Relaxed crystal structures

NiPtAs (P-62m), relaxed in r2SCAN:
{"group": "P-62m", "cell": {"a": 6.349, "c": 3.624}, "sites": [["Ni", "3f", 0.2644, 0, 0], ["Pt", "3g", 0.6109, 0, 0.5], ["As", "2c", "1/3", "2/3", 0], ["As", "1b", 0, 0, 0.5]]}

NiPtAs (P-62m), relaxed in r2SCAN:
{"group": "P-62m", "cell": {"a": 6.789, "c": 3.26}, "sites": [["Pt", "3f", 0.3007, 0, 0], ["Ni", "3g", 0.6401, 0, 0.5], ["As", "2c", "1/3", "2/3", 0], ["As", "1b", 0, 0, 0.5]]}

Rh10Pt2As3 (Cmmm), relaxed in r2SCAN:
{"group": "Cmmm", "cell": {"a": 3.966, "b": 28.58, "c": 3.959}, "sites": [["As", "2a", 0, 0, 0], ["As", "4j", 0, 0.3998, 0.5], ["Rh", "4j", 0, 0.0501, 0.5], ["Rh", "4i", 0, 0.45, 0], ["Rh", "4j", 0, 0.1506, 0.5], ["Rh", "4i", 0, 0.3487, 0], ["Pt", "4i", 0, 0.217, 0], ["Rh", "4j", 0, 0.2819, 0.5]]}

Ni5CuSiAs2 (Amm2), relaxed in r2SCAN:
{"group": "Amm2", "cell": {"a": 3.45, "b": 10.576, "c": 5.972}, "sites": [["Ni", "2a", 0, 0, 0.254], ["Ni", "4d", 0, 0.1217, 0.8693], ["Cu", "2b", 0.5, 0, 0.6023], ["Ni", "4e", 0.5, 0.3035, 0.6929], ["As", "4d", 0, 0.3266, -0.0088], ["Si", "2b", 0.5, 0, 0.0063]]}

CoNiAs (P4/nmm), no spin, relaxed in r2SCAN:
{"group": "P4/nmm", "origin": 1, "cell": {"a": 3.467, "c": 5.94}, "sites": [["Ni", "2a", 0, 0, 0], ["Co", "2c", 0, 0.5, 0.3596], ["As", "2c", 0, 0.5, 0.7334]]}

ReNi4 (I4/m), relaxed in r2SCAN:
{"group": "I4/m", "cell": {"a": 5.618, "c": 3.535}, "sites": [["Re", "2a", 0, 0, 0], ["Ni", "8h", 0.2019, 0.3982, 0]]}
